Relaxed structures from a DFT study of these cases:
- an O vacancy near the interface of amorphous SiO2 on amorphous InGaZnO4
- an O vacancy with added 2 H near the interface of amorphous SiO2 on amorphous InGaZnO4

They can include metastable forms and reference structures, such as a clean host or a free molecule. Learned potentials proposed many of the starting structures, and made any amorphous part.

A periodic cell (Ga20H2In20O149Si35Zn20, charge +2), relaxed in r2SCAN:
246
Lattice="11 0 0 0 11 0 0 0 26.3236" pbc="T T T"
O 6.866 4.571 0.009
Si 9.316 10.119 0.114
O 7.62 10 0.185
O 4.698 10.294 0.164
O 6.706 1.924 0.419
O 9.761 0.577 0.512
Zn 0.468 5.8 0.547
O 1.55 7.488 0.527
Zn 8.825 2.171 0.609
O 4.63 3.792 0.609
Ga 6.266 0.185 0.717
O 2.145 2.518 0.74
O 2.033 10.419 0.828
In 5.409 5.831 0.949
O 9.57 6.034 1.013
O 6.659 7.494 1.169
O 10.008 9.059 1.167
In 8.655 7.588 1.902
Ga 0.905 8.779 1.862
Zn 3.018 3.899 1.96
In 1.877 1.033 2.19
O 9.079 3.282 2.17
O 1.095 4.775 2.186
O 6.043 10.855 2.493
Zn 4.586 9.446 2.599
O 4.302 5.46 2.708
O 2.687 8.501 2.817
Ga 10.714 3.667 2.852
O 10.956 7.549 3.11
O 6.002 2.912 3.181
O 0.702 10.287 3.177
O 3.489 10.975 3.334
O 0.509 2.098 3.385
O 3.171 2.577 3.447
Zn 7.859 2.575 3.435
Zn 3.659 7.054 3.72
O 8.163 8.582 3.667
Ga 5.558 4.573 3.8
Zn 0.833 5.976 3.824
Zn 7.439 10.345 3.781
O 7.013 5.702 3.917
In 5.025 1.264 3.993
Ga 2.244 9.858 4.134
O 8.558 0.906 4.165
O 5.11 8.314 4.202
O 10.378 4.623 4.476
In 10.631 0.639 4.617
Zn 6.83 7.49 4.797
In 9.962 8.232 4.814
O 2.405 6.201 4.95
Ga 2.503 2.215 5.134
O 6.233 10.968 5.25
O 1.703 0.571 5.437
In 8.42 5.016 5.357
O 4.786 4.633 5.485
O 7.329 3.231 5.568
O 2.579 9.054 5.715
O 10.168 9.982 5.811
O 4.19 1.891 5.923
O 8.609 7.011 5.902
Zn 5.064 9.438 5.864
O 10.135 1.923 6.249
Zn 10.87 3.724 6.242
Ga 3.126 4.965 6.222
O 0.205 7.123 6.188
In 7.947 1.25 6.255
O 1.859 3.584 6.253
Ga 1.946 7.535 6.517
Ga 5.685 3.545 6.738
O 6.189 8.018 6.819
O 9.472 4.813 7.295
In 2.02 10.525 7.274
O 3.147 6.391 7.42
O 6.176 1.854 7.497
Ga 9.984 6.68 7.528
O 4.238 10.192 7.491
Ga 4.533 1.021 7.643
O 6.581 4.959 7.681
Zn 9.896 9.964 7.724
Zn 5.306 6.55 7.837
O 7.901 10.653 7.781
Ga 7.445 8.797 7.915
O 4.052 3.932 7.964
Zn 10.481 1.743 8.238
O 1.69 8.621 8.234
O 9.178 8.198 8.315
O 2.794 1.289 8.378
O 8.592 2.218 8.36
O 0.324 0.011 8.453
Ga 8.004 4.014 8.542
Ga 2.486 3.1 8.551
O 0.654 3.279 8.803
O 0.355 6.189 8.843
Ga 7.064 1.169 9.123
O 4.44 7.57 9.342
In 2.284 6.944 9.436
O 5.161 0.662 9.579
O 6.775 8.836 9.649
In 4.767 9.605 9.595
Ga 10.816 4.668 9.703
O 6.723 3.121 9.787
O 8.967 4.843 9.93
Zn 0.956 9.572 9.936
Zn 5.026 4.04 9.956
O 3.242 3.126 10.381
O 7.772 0.488 10.718
O 2.919 10.043 10.687
In 3.15 1.092 10.799
O 6.198 5.663 10.832
O 3.407 5.764 10.83
O 10.29 10.089 10.783
In 8.355 9.375 10.869
Ga 4.886 6.875 11.04
O 1.382 7.979 11.152
O 9.787 2.371 11.333
Ga 7.97 5.625 11.334
O 0.55 4.865 11.415
In 7.734 2.468 11.511
Ga 10.497 0.714 11.624
Zn 2.422 4.327 11.669
O 8.915 7.152 11.73
O 1.242 1.264 11.813
O 4.778 8.434 12.038
O 5.874 2.457 12.415
In 0.148 6.832 12.382
Zn 10.315 3.768 12.607
O 8.056 4.288 12.627
In 2.706 8.89 12.679
O 7.566 9.385 12.809
O 3.594 1.131 12.909
O 9.91 10.992 13.332
Si 5.08 1.479 13.472
O 2.124 6.923 13.524
Ga 5.748 9.153 13.525
O 5.904 0.074 13.598
Zn 7.891 0.13 13.635
O 2.915 4.353 13.626
H 4.537 6.279 13.602
Zn 8.478 7.823 13.599
O 10.352 5.431 13.722
O 10.377 8.323 13.686
O 1.319 10.122 13.821
In 1.661 1.296 13.888
O 10.87 2.566 14.084
H 3.504 3.691 14.065
Si 10.742 9.817 14.138
O 8.201 1.962 14.223
Si 3.224 5.94 14.177
In 6.748 3.586 14.281
O 6.631 7.795 14.512
O 4.056 9.201 14.489
O 5.04 2.452 14.752
Si 9.569 2.429 15.033
O 6.241 5.251 15.23
Si 9.786 5.387 15.223
O 8.602 6.513 15.37
O 9.077 3.933 15.496
Si 6.947 6.62 15.595
O 2.167 1.832 15.746
O 10.249 9.965 15.679
O 3.3 5.873 15.768
Si 4.086 9.639 16.084
O 0.002 5.61 16.224
O 9.857 1.48 16.288
O 5.383 10.591 16.262
O 2.752 10.411 16.548
O 7.884 10.813 16.567
Si 9.494 10.954 16.72
O 4.333 8.38 17.046
Si 2.462 0.949 17.052
O 4.357 3.81 17.064
O 6.628 7.079 17.098
Si 3.511 5.164 17.218
Si 6.464 0.229 17.269
O 6.263 1.843 17.338
Si 0.503 5.465 17.745
O 2.02 4.892 17.792
O 3.746 1.44 17.919
Si 4.906 2.56 17.921
Si 5.285 7.431 17.943
O 1.225 0.982 18.084
O 4.376 6.12 18.199
O 9.979 10.67 18.218
O 0.463 6.966 18.346
O 10.5 4.48 18.536
O 6.362 10.633 18.767
Si 10.971 0.678 19.036
O 10.075 1.994 19.328
O 5.817 8.119 19.308
O 5.282 3.076 19.41
O 2.521 8.066 19.629
Si 10.314 3.507 19.818
Si 1.062 7.371 19.782
Si 5.82 9.637 19.92
O 4.27 9.91 20.312
O 0.462 0.022 20.412
O 3.117 4.109 20.455
O 0.096 8.415 20.544
O 1.224 6.02 20.641
O 0.659 3.48 20.704
Si 4.688 3.851 20.687
O 9.076 4.043 20.729
O 5.352 5.317 20.907
Si 3.29 8.763 20.885
Si 1.74 4.578 21.131
O 6.654 9.812 21.282
Si 0.615 9.729 21.355
O 4.058 7.595 21.715
O 2.16 9.481 21.791
O 4.908 2.98 22.029
Si 5.043 6.373 22.093
Si 8.788 3.95 22.316
O 6.48 6.979 22.475
O 7.485 3.049 22.59
O 1.904 4.691 22.727
O 10.771 9.931 22.693
Si 6.69 10.378 22.818
O 6.011 0.84 22.935
O 8.907 8.066 22.871
Si 6.051 2.438 23.03
O 10.131 3.397 23.024
O 8.548 5.417 23.033
O 8.268 10.618 23.134
Si 7.874 6.893 23.244
O 4.377 5.535 23.343
Si 9.41 9.523 23.417
Si 2.925 5.04 23.913
O 6.019 9.379 23.878
O 5.71 2.912 24.547
Si 10.557 3.427 24.588
O 0.722 2.337 24.839
O 2.967 3.681 24.812
O 2.375 6.328 24.75
O 7.611 6.939 24.859
O 9.709 9.491 24.999
O 2.822 9.082 25.095
O 2.973 0.909 25.164
O 10.9 4.92 25.175
O 9.119 3.174 25.343
Si 2.231 2.361 25.442
In 8.708 5.268 25.657
Si 2.756 7.568 25.721
In 6.204 8.447 25.65
Si 3.116 10.462 25.927
Si 5.922 3.241 26.11
O 4.31 7.296 26.213

A periodic cell (Ga20H2In20O149Si35Zn20, charge +2), relaxed in r2SCAN:
246
Lattice="11 0 0 0 11 0 0 0 26.3236" pbc="T T T"
Si 9.32 10.113 0.11
O 4.708 10.289 0.14
O 7.625 9.997 0.184
O 6.718 1.919 0.417
O 9.773 0.571 0.498
Zn 0.472 5.798 0.538
O 1.554 7.487 0.515
Zn 8.836 2.164 0.594
O 4.64 3.78 0.592
Ga 6.269 0.181 0.709
O 2.148 2.519 0.727
O 2.044 10.419 0.817
In 5.411 5.82 0.928
O 9.573 6.029 0.996
O 6.659 7.484 1.156
O 10.009 9.055 1.164
Zn 3.016 3.899 1.949
In 8.653 7.58 1.885
Ga 0.906 8.771 1.854
O 9.078 3.287 2.148
In 1.873 1.031 2.176
O 1.095 4.776 2.178
O 6.033 10.85 2.482
Zn 4.58 9.441 2.599
O 4.297 5.459 2.687
Ga 10.71 3.671 2.838
O 2.683 8.498 2.812
O 10.955 7.539 3.091
O 5.993 2.914 3.166
O 0.696 10.283 3.164
O 3.482 10.973 3.325
O 0.5 2.097 3.365
O 3.161 2.572 3.431
Zn 7.85 2.577 3.401
O 8.154 8.582 3.645
Zn 3.654 7.046 3.713
Ga 5.549 4.575 3.786
Zn 0.83 5.973 3.826
Zn 7.433 10.346 3.767
O 7.004 5.704 3.904
In 5.016 1.266 3.978
O 8.547 0.914 4.138
Ga 2.236 9.861 4.126
O 5.105 8.309 4.198
O 10.367 4.621 4.464
In 10.618 0.649 4.599
Zn 6.827 7.494 4.787
In 9.957 8.243 4.781
O 2.402 6.199 4.948
Ga 2.49 2.218 5.12
O 6.227 10.971 5.237
In 8.411 5.015 5.34
O 1.686 0.574 5.427
O 4.768 4.629 5.464
O 7.312 3.236 5.559
O 2.584 9.063 5.706
O 10.139 9.993 5.781
O 4.178 1.888 5.904
O 8.61 7.015 5.879
Zn 5.056 9.439 5.857
In 7.928 1.253 6.231
O 10.105 1.923 6.241
O 1.834 3.587 6.228
Zn 10.851 3.723 6.239
Ga 3.118 4.96 6.231
O 0.203 7.151 6.154
Ga 1.945 7.544 6.504
Ga 5.666 3.549 6.718
O 6.193 8.031 6.818
O 9.454 4.827 7.282
In 2.011 10.529 7.268
O 3.155 6.41 7.406
O 6.159 1.861 7.483
Ga 9.97 6.702 7.483
O 4.241 10.192 7.488
Ga 4.519 1.022 7.622
O 6.548 4.97 7.663
Zn 9.896 9.973 7.69
Zn 5.293 6.573 7.832
O 7.898 10.677 7.766
O 4.008 3.934 7.928
Ga 7.44 8.822 7.912
Zn 10.452 1.743 8.23
O 1.688 8.631 8.224
O 9.177 8.218 8.296
O 0.306 0.014 8.448
O 2.782 1.285 8.352
O 8.573 2.249 8.373
Ga 2.454 3.09 8.546
Ga 7.963 4.035 8.531
O 0.622 3.285 8.79
O 0.355 6.206 8.775
Ga 7.043 1.19 9.105
In 2.281 6.939 9.418
O 4.439 7.574 9.353
O 5.152 0.667 9.575
Ga 10.785 4.711 9.649
In 4.77 9.602 9.595
O 6.796 8.876 9.653
O 6.668 3.143 9.778
Zn 4.966 4.09 9.94
O 8.937 4.842 9.917
Zn 0.979 9.587 9.947
O 3.207 3.112 10.357
O 7.775 0.529 10.689
O 3.418 5.684 10.749
O 2.928 10.061 10.691
In 3.212 1.097 10.796
O 6.212 5.694 10.816
In 8.398 9.443 10.844
O 10.353 10.149 10.861
Ga 4.855 6.844 11.052
O 1.423 7.983 11.133
Ga 7.974 5.685 11.313
O 0.463 4.928 11.365
O 9.799 2.375 11.469
In 7.739 2.507 11.47
Ga 10.595 0.757 11.715
Zn 2.351 4.284 11.677
O 8.972 7.173 11.714
O 1.324 1.361 11.906
O 4.804 8.414 12.035
In 0.2 6.853 12.401
O 5.921 2.477 12.462
Zn 10.205 3.909 12.568
O 8.056 4.331 12.608
In 2.752 8.851 12.71
O 7.671 9.413 12.796
O 3.747 1.019 12.895
O 10.01 0.095 13.437
H 4.353 5.765 13.403
Si 5.197 1.43 13.507
O 2.133 6.923 13.517
Ga 5.82 9.146 13.483
O 6.041 0.042 13.591
O 2.339 4.231 13.585
Zn 8.552 7.845 13.572
Zn 7.998 0.153 13.677
O 10.438 8.39 13.695
O 10.299 5.489 13.763
O 1.407 10.16 13.822
In 1.937 1.321 13.9
Si 3.011 5.636 14.064
O 8.267 2.044 14.245
O 10.909 2.765 14.25
In 6.682 3.634 14.249
Si 10.839 9.868 14.18
O 6.674 7.742 14.402
O 4.129 9.225 14.464
H 0.568 3.37 14.653
O 5.206 2.285 14.851
Si 9.504 2.522 15.174
O 6.323 5.256 15.314
Si 9.781 5.473 15.284
O 8.638 6.617 15.465
O 9.077 4.023 15.623
Si 6.968 6.669 15.59
O 3.277 5.741 15.654
O 10.366 10.009 15.731
O 2.049 1.906 15.801
Si 4.11 9.659 16.053
O 0.064 5.616 16.216
O 5.442 10.549 16.274
O 9.871 1.52 16.351
O 2.786 10.499 16.432
O 7.941 10.806 16.543
Si 9.544 10.963 16.748
O 4.421 3.774 17.033
O 6.581 7.232 17.037
Si 2.465 0.98 17.058
Si 3.537 5.11 17.12
O 4.229 8.415 17.058
Si 6.52 0.195 17.274
O 6.316 1.801 17.389
Si 0.571 5.463 17.742
O 2.061 4.834 17.759
O 3.768 1.442 17.904
Si 4.952 2.542 17.917
Si 5.224 7.46 17.903
O 1.26 0.94 18.125
O 4.378 6.104 18.088
O 0.559 6.97 18.327
O 9.988 10.683 18.257
O 10.534 4.511 18.534
O 6.437 10.571 18.76
Si 10.987 0.688 19.071
O 10.104 2.021 19.316
O 5.754 8.094 19.299
O 5.307 3.075 19.406
O 2.586 8.086 19.637
Si 10.331 3.533 19.813
Si 1.131 7.384 19.771
Si 5.849 9.607 19.916
O 4.317 9.941 20.338
O 3.124 4.072 20.444
O 0.451 0.048 20.461
O 0.151 8.428 20.519
O 1.282 6.031 20.63
O 0.665 3.5 20.708
Si 4.698 3.847 20.677
O 9.087 4.06 20.72
O 5.329 5.328 20.889
Si 3.334 8.789 20.901
Si 1.766 4.58 21.125
O 6.701 9.758 21.271
Si 0.644 9.731 21.365
O 4.082 7.619 21.745
O 2.193 9.509 21.791
O 4.929 2.984 22.022
Si 5.053 6.376 22.092
Si 8.803 3.947 22.309
O 6.503 6.96 22.456
O 7.503 3.042 22.577
O 1.926 4.695 22.719
O 10.807 9.889 22.712
Si 6.723 10.36 22.795
O 6.041 0.824 22.879
O 8.925 8.051 22.863
Si 6.071 2.421 23.011
O 10.147 3.391 23.01
O 8.562 5.406 23.042
O 8.3 10.608 23.114
Si 7.886 6.885 23.241
O 4.396 5.536 23.345
Si 9.43 9.504 23.415
Si 2.942 5.04 23.91
O 6.048 9.375 23.865
O 5.725 2.871 24.535
Si 10.57 3.42 24.576
O 2.383 6.325 24.743
O 0.736 2.331 24.822
O 2.981 3.678 24.803
O 7.616 6.937 24.853
O 9.709 9.475 24.999
O 2.826 9.08 25.082
O 2.984 0.908 25.153
O 10.911 4.912 25.166
O 9.13 3.164 25.326
Si 2.242 2.36 25.43
In 8.716 5.258 25.641
In 6.208 8.446 25.642
Si 2.761 7.568 25.711
Si 3.124 10.46 25.914
Si 5.931 3.228 26.094
O 4.315 7.296 26.202
O 6.869 4.564 26.301

A periodic cell (Ga20H2In20O149Si35Zn20, charge +2), relaxed in r2SCAN:
246
Lattice="11 0 0 0 11 0 0 0 26.3236" pbc="T T T"
Si 9.315 10.116 0.109
O 7.62 9.997 0.184
O 4.7 10.292 0.152
O 6.708 1.921 0.423
O 9.763 0.574 0.503
Zn 0.466 5.8 0.541
O 1.548 7.489 0.523
Zn 8.826 2.167 0.603
O 4.63 3.784 0.601
Ga 6.265 0.181 0.714
O 2.144 2.519 0.733
O 2.035 10.42 0.823
In 5.406 5.825 0.937
O 9.567 6.03 1.005
O 6.654 7.489 1.163
O 10.005 9.058 1.164
In 8.65 7.585 1.891
Ga 0.902 8.776 1.857
Zn 3.013 3.898 1.955
In 1.873 1.032 2.184
O 9.072 3.283 2.162
O 1.091 4.775 2.18
O 6.037 10.85 2.489
Zn 4.582 9.442 2.599
O 4.297 5.457 2.698
Ga 10.707 3.667 2.842
O 2.684 8.499 2.813
O 10.951 7.545 3.098
O 5.993 2.91 3.175
O 0.698 10.283 3.173
O 3.485 10.974 3.329
O 0.498 2.095 3.37
O 3.164 2.575 3.442
Zn 7.851 2.57 3.421
Zn 3.655 7.049 3.713
O 8.154 8.578 3.658
Ga 5.547 4.57 3.796
Zn 0.825 5.975 3.822
Zn 7.433 10.342 3.778
O 7.004 5.697 3.916
In 5.021 1.261 3.989
Ga 2.241 9.858 4.129
O 8.55 0.906 4.157
O 5.105 8.309 4.199
O 10.369 4.62 4.468
In 10.624 0.642 4.609
Zn 6.824 7.486 4.793
In 9.956 8.238 4.796
O 2.399 6.202 4.944
Ga 2.501 2.216 5.131
O 6.225 10.964 5.247
O 1.697 0.573 5.431
In 8.411 5.005 5.35
O 4.771 4.631 5.479
O 7.312 3.225 5.566
O 2.585 9.06 5.711
O 10.153 9.986 5.799
O 4.189 1.894 5.921
O 8.61 7.004 5.889
Zn 5.056 9.432 5.863
O 10.126 1.919 6.245
O 1.848 3.584 6.242
Zn 10.862 3.719 6.234
Ga 3.114 4.966 6.219
O 0.202 7.141 6.166
In 7.937 1.247 6.25
Ga 1.943 7.542 6.508
Ga 5.662 3.532 6.729
O 6.184 8.013 6.82
O 9.468 4.811 7.284
In 2.013 10.53 7.27
O 3.143 6.396 7.412
O 6.164 1.848 7.501
Ga 9.968 6.688 7.493
O 4.239 10.186 7.496
Ga 4.523 1.016 7.646
O 6.559 4.946 7.677
Zn 9.889 9.965 7.711
Zn 5.295 6.545 7.835
O 7.892 10.655 7.777
Ga 7.436 8.799 7.915
O 4.034 3.928 7.965
Zn 10.468 1.742 8.239
O 1.693 8.63 8.228
O 9.171 8.202 8.302
O 2.785 1.283 8.369
O 8.579 2.219 8.351
O 0.312 0.009 8.45
Ga 7.974 4.005 8.537
Ga 2.473 3.089 8.553
O 0.641 3.281 8.796
O 0.347 6.202 8.798
Ga 7.055 1.171 9.122
In 2.271 6.944 9.423
O 4.432 7.555 9.35
O 5.144 0.66 9.591
Ga 10.775 4.69 9.643
In 4.766 9.594 9.595
O 6.775 8.836 9.652
O 6.71 3.104 9.801
O 8.933 4.859 9.899
Zn 0.958 9.581 9.936
Zn 5.014 4.027 9.964
O 3.229 3.119 10.386
O 7.748 0.483 10.711
O 2.939 10.046 10.713
In 3.197 1.093 10.84
O 6.176 5.638 10.837
O 3.361 5.744 10.831
O 10.302 10.102 10.805
In 8.36 9.392 10.866
Ga 4.854 6.839 11.045
O 1.393 7.987 11.135
O 9.771 2.352 11.328
Ga 7.955 5.624 11.322
O 0.464 4.896 11.365
In 7.712 2.444 11.536
Ga 10.532 0.726 11.646
Zn 2.316 4.31 11.61
O 8.917 7.141 11.724
O 1.276 1.285 11.833
O 4.783 8.38 12.06
In 0.138 6.857 12.351
O 5.864 2.503 12.476
Zn 10.226 3.804 12.561
O 8.087 4.289 12.616
In 2.726 8.905 12.688
O 7.614 9.372 12.816
O 3.636 1.139 12.957
O 9.953 0.021 13.36
H 4.351 5.801 13.446
O 5.947 0.042 13.511
Si 5.13 1.458 13.525
Ga 5.776 9.137 13.507
O 2.35 4.367 13.642
O 2.115 7.014 13.562
Zn 8.502 7.811 13.598
Zn 7.924 0.115 13.67
O 10.396 5.447 13.731
O 10.394 8.342 13.669
O 1.35 10.137 13.827
In 1.722 1.307 13.907
O 10.942 2.661 14.073
H 1.509 4.147 14.089
Si 3.055 5.84 14.148
Si 10.777 9.825 14.142
O 8.275 1.97 14.172
In 6.769 3.563 14.323
O 6.642 7.778 14.498
O 4.09 9.222 14.479
O 5.253 2.261 14.895
Si 9.626 2.446 15
O 6.258 5.249 15.223
Si 9.803 5.394 15.222
O 8.621 6.518 15.375
O 9.095 3.935 15.485
Si 6.959 6.616 15.59
O 3.266 5.812 15.727
O 10.286 9.95 15.686
O 2.143 1.851 15.784
Si 4.116 9.647 16.074
O 9.924 1.48 16.241
O 0.035 5.586 16.214
O 5.425 10.581 16.257
O 2.784 10.427 16.531
O 7.921 10.841 16.524
Si 9.531 10.966 16.698
O 4.34 8.378 17.03
Si 2.481 0.951 17.068
O 4.393 3.787 17.05
O 6.637 7.081 17.09
Si 3.521 5.125 17.185
Si 6.505 0.218 17.265
O 6.31 1.823 17.406
Si 0.532 5.455 17.742
O 2.035 4.846 17.78
O 3.773 1.431 17.927
Si 4.938 2.548 17.929
Si 5.282 7.419 17.926
O 1.258 0.959 18.119
O 4.371 6.106 18.151
O 9.986 10.691 18.206
O 0.519 6.964 18.32
O 10.503 4.505 18.541
O 6.427 10.571 18.744
Si 10.975 0.688 19.04
O 10.084 2.014 19.302
O 5.804 8.085 19.306
O 5.292 3.087 19.416
O 2.558 8.072 19.619
Si 10.312 3.521 19.813
Si 1.099 7.376 19.763
Si 5.849 9.609 19.906
O 4.304 9.918 20.298
O 0.421 0.038 20.433
O 3.112 4.088 20.456
O 0.126 8.421 20.515
O 1.25 6.026 20.627
O 0.651 3.492 20.706
Si 4.685 3.853 20.689
O 9.07 4.045 20.725
O 5.329 5.329 20.901
Si 3.314 8.781 20.875
Si 1.743 4.58 21.128
Si 0.624 9.731 21.347
O 6.68 9.781 21.271
O 4.065 7.618 21.727
O 2.178 9.513 21.762
O 4.912 2.987 22.032
Si 5.038 6.383 22.093
Si 8.789 3.947 22.314
O 6.484 6.971 22.47
O 7.488 3.046 22.59
O 1.901 4.699 22.724
O 10.795 9.894 22.7
Si 6.709 10.368 22.8
O 6.025 0.83 22.898
O 8.911 8.057 22.866
Si 6.055 2.427 23.022
O 10.133 3.393 23.018
O 8.549 5.411 23.037
O 8.288 10.614 23.114
Si 7.874 6.889 23.243
O 4.374 5.544 23.343
Si 9.421 9.511 23.411
Si 2.923 5.044 23.91
O 6.038 9.38 23.87
O 5.71 2.881 24.545
Si 10.559 3.423 24.583
O 2.369 6.328 24.749
O 0.725 2.334 24.831
O 2.967 3.682 24.806
O 7.61 6.938 24.857
O 9.706 9.485 24.996
O 2.821 9.082 25.089
O 2.975 0.909 25.159
O 10.9 4.916 25.17
O 9.121 3.168 25.336
Si 2.233 2.362 25.436
In 8.707 5.262 25.648
In 6.203 8.447 25.644
Si 2.753 7.57 25.716
Si 3.117 10.462 25.921
Si 5.922 3.232 26.104
O 4.308 7.296 26.206
O 6.862 4.566 26.314

A periodic cell (Ga20H2In20O149Si35Zn20, charge +2), relaxed in r2SCAN:
246
Lattice="11 0 0 0 11 0 0 0 26.3236" pbc="T T T"
O 6.876 4.585 0.009
Si 9.311 10.131 0.129
O 7.617 10.023 0.201
O 4.667 10.298 0.215
O 6.694 1.942 0.373
O 9.764 0.595 0.5
O 1.562 7.495 0.516
Zn 8.814 2.184 0.597
O 4.627 3.819 0.577
Zn 0.48 5.814 0.551
Ga 6.256 0.21 0.699
O 2.121 2.532 0.721
O 1.986 10.424 0.796
In 5.43 5.846 0.95
O 9.585 6.035 1.034
O 6.701 7.492 1.177
O 10.006 9.08 1.184
Ga 0.902 8.809 1.845
Zn 3.014 3.931 1.92
In 8.688 7.594 1.943
In 1.829 1.054 2.162
O 9.081 3.269 2.173
O 1.093 4.8 2.196
Zn 4.554 9.507 2.521
O 6.045 10.923 2.479
O 4.303 5.498 2.692
O 2.65 8.54 2.798
Ga 10.7 3.706 2.86
O 10.935 7.568 3.105
O 0.686 10.347 3.142
O 6.022 2.979 3.172
O 3.466 0.018 3.268
O 0.526 2.157 3.422
O 3.182 2.624 3.39
Zn 7.863 2.587 3.455
Zn 3.647 7.102 3.686
O 8.176 8.644 3.688
Ga 5.558 4.631 3.799
Zn 0.826 6.003 3.839
Zn 7.392 10.389 3.799
In 4.991 1.33 3.925
O 7.024 5.759 3.908
O 5.103 8.374 4.116
Ga 2.226 9.916 4.109
O 8.557 0.918 4.212
O 10.337 4.662 4.48
In 10.633 0.681 4.633
Zn 6.798 7.547 4.76
In 9.971 8.259 4.826
O 2.411 6.259 4.938
Ga 2.473 2.312 5.066
O 6.152 0.049 5.22
O 1.747 0.639 5.379
In 8.402 5.087 5.373
O 4.791 4.754 5.483
O 7.301 3.294 5.592
O 2.614 9.097 5.675
Zn 5.01 9.483 5.789
O 10.55 9.938 5.804
O 4.196 2.04 5.857
O 8.579 7.097 5.936
O 1.811 3.665 6.172
Ga 3.111 5.012 6.233
O 0.202 7.086 6.175
In 7.9 1.31 6.289
O 10.11 1.948 6.279
Zn 10.836 3.754 6.26
Ga 1.934 7.589 6.471
Ga 5.65 3.606 6.709
O 6.121 8.04 6.762
In 1.934 10.575 7.205
O 9.423 4.868 7.313
O 3.143 6.468 7.41
O 4.212 10.275 7.416
Ga 4.448 1.106 7.522
O 6.107 1.912 7.528
O 8.023 10.543 7.469
Ga 10.006 6.71 7.557
Zn 9.912 9.975 7.633
O 6.513 4.992 7.738
Zn 5.25 6.611 7.815
Ga 7.472 8.777 7.78
O 3.965 4.002 7.917
O 1.655 8.662 8.176
O 2.74 1.339 8.264
Zn 10.392 1.775 8.279
O 0.277 0.057 8.444
O 8.491 2.281 8.364
O 9.19 8.214 8.35
Ga 2.44 3.121 8.575
Ga 7.981 4.1 8.571
O 0.603 3.31 8.794
O 0.36 6.198 8.845
Ga 6.859 1.445 9.242
In 2.271 6.984 9.407
O 4.403 7.657 9.359
In 4.75 9.69 9.428
O 6.764 8.965 9.511
O 5.067 0.747 9.593
Ga 10.815 4.7 9.745
Zn 0.897 9.627 9.839
O 6.67 3.252 9.901
Zn 4.968 4.214 9.902
O 8.966 4.822 9.996
O 3.244 3.158 10.34
O 2.888 10.114 10.54
O 7.755 0.605 10.626
In 8.359 9.542 10.691
In 3.243 1.153 10.85
O 3.468 5.776 10.798
O 6.239 5.853 10.798
O 10.313 10.161 10.822
Ga 4.872 6.98 11.05
O 1.356 8.016 11.085
O 9.829 2.413 11.434
O 0.634 4.928 11.405
Ga 7.968 5.644 11.4
In 7.776 2.517 11.626
Ga 10.569 0.756 11.709
Zn 2.54 4.388 11.745
O 1.319 1.281 11.829
O 9.031 7.09 11.753
O 4.699 8.504 12.133
O 5.878 2.136 12.396
In 0.208 6.859 12.408
In 2.585 9.165 12.465
Zn 10.636 3.733 12.652
O 7.805 4.334 12.703
O 7.653 9.393 12.655
O 3.69 0.685 12.943
O 2.547 3.498 13.404
Ga 5.935 9.056 13.397
O 9.914 10.997 13.374
Si 5.126 1.236 13.521
Zn 8.595 7.851 13.518
O 2.199 7.302 13.596
Zn 7.944 0.087 13.712
O 10.39 5.407 13.712
H 4.531 6.42 13.714
O 10.46 8.365 13.717
O 1.363 10.233 13.847
O 5.965 10.848 13.835
In 1.825 1.505 13.897
O 10.866 2.51 14.138
O 8.179 1.972 14.209
H 3.036 3.839 14.162
Si 10.807 9.867 14.182
In 6.627 3.543 14.345
O 6.762 7.74 14.41
Si 3.476 7.026 14.55
O 5.096 2.224 14.785
Si 9.542 2.423 15.047
O 4.003 8.584 14.969
Si 9.834 5.362 15.223
O 6.287 5.248 15.334
O 8.678 6.51 15.405
O 9.095 3.933 15.51
Si 7.034 6.62 15.587
O 10.29 9.988 15.72
O 3.348 6.048 15.825
O 2.119 1.718 15.856
O 0.071 5.573 16.207
O 9.771 1.485 16.325
O 5.329 10.426 16.349
Si 4.054 9.45 16.41
O 7.854 10.755 16.517
O 2.721 10.288 16.686
Si 9.461 10.945 16.735
O 4.314 3.748 16.964
O 6.653 7.227 17.029
Si 2.423 0.849 17.144
Si 3.6 5.179 17.2
Si 6.447 0.129 17.283
O 6.208 1.739 17.348
O 4.311 8.375 17.552
Si 0.562 5.45 17.733
O 2.11 4.964 17.799
Si 4.861 2.518 17.884
O 3.711 1.392 17.979
Si 5.433 7.347 18.096
O 1.196 0.875 18.185
O 4.606 5.964 18.211
O 9.89 10.659 18.25
O 0.438 6.941 18.357
O 10.597 4.419 18.512
O 6.435 10.505 18.773
Si 10.897 0.635 19.089
O 10.04 1.982 19.347
O 5.253 3.115 19.34
O 6.051 7.969 19.46
O 2.51 7.958 19.662
Si 10.355 3.486 19.813
Si 1.028 7.319 19.806
Si 5.92 9.533 19.963
O 4.343 9.764 20.265
O 3.132 4.155 20.468
O 0.337 10.997 20.488
O 0.095 8.387 20.572
O 0.697 3.408 20.708
Si 4.701 3.855 20.657
O 9.132 4.083 20.707
O 1.135 5.958 20.656
O 5.399 5.299 20.921
Si 3.302 8.697 20.873
Si 1.733 4.548 21.146
O 6.703 9.824 21.328
Si 0.621 9.697 21.385
O 4.036 7.539 21.745
O 2.194 9.5 21.734
O 4.933 2.942 21.97
Si 5.056 6.342 22.111
Si 8.811 3.979 22.288
O 7.504 3.078 22.54
O 6.468 6.99 22.512
O 1.901 4.684 22.739
O 10.848 9.851 22.774
O 8.9 8.083 22.868
Si 6.752 10.406 22.854
O 6.068 0.862 22.967
Si 6.078 2.463 23.002
O 10.142 3.419 23.013
O 8.561 5.438 23.005
O 8.338 10.645 23.142
Si 7.881 6.901 23.246
O 4.395 5.486 23.347
Si 9.441 9.513 23.443
Si 2.935 5.023 23.916
O 6.078 9.419 23.923
O 5.727 2.974 24.505
Si 10.558 3.436 24.58
O 0.714 2.332 24.817
O 2.971 3.659 24.803
O 2.407 6.318 24.756
O 7.639 6.937 24.864
O 9.693 9.464 25.03
O 2.837 9.079 25.084
O 2.972 0.905 25.159
O 10.909 4.922 25.182
O 9.118 3.186 25.33
Si 2.219 2.353 25.427
In 8.724 5.278 25.675
Si 2.776 7.568 25.719
In 6.249 8.443 25.667
Si 3.099 10.459 25.925
Si 5.921 3.27 26.078
O 4.333 7.314 26.216
